Relaxed crystal structures

CoTi3Se6 (R-3), relaxed in r2SCAN:
{"group": "R-3", "cell": {"a": 6.196, "c": 17.944}, "sites": [["Co", "3a", 0, 0, 0], ["Ti", "3b", 0, 0, 0.5], ["Ti", "6c", 0, 0, 0.1658], ["Se", "18f", 0.0017, 0.3329, 0.4149]]}

Co2TiGe (F-43m), relaxed in r2SCAN:
{"group": "F-43m", "cell": {"a": 5.918}, "sites": [["Ge", "4a", 0, 0, 0], ["Co", "4b", 0.5, 0.5, 0.5], ["Co", "4c", 0.25, 0.25, 0.25], ["Ti", "4d", 0.75, 0.75, 0.75]]}
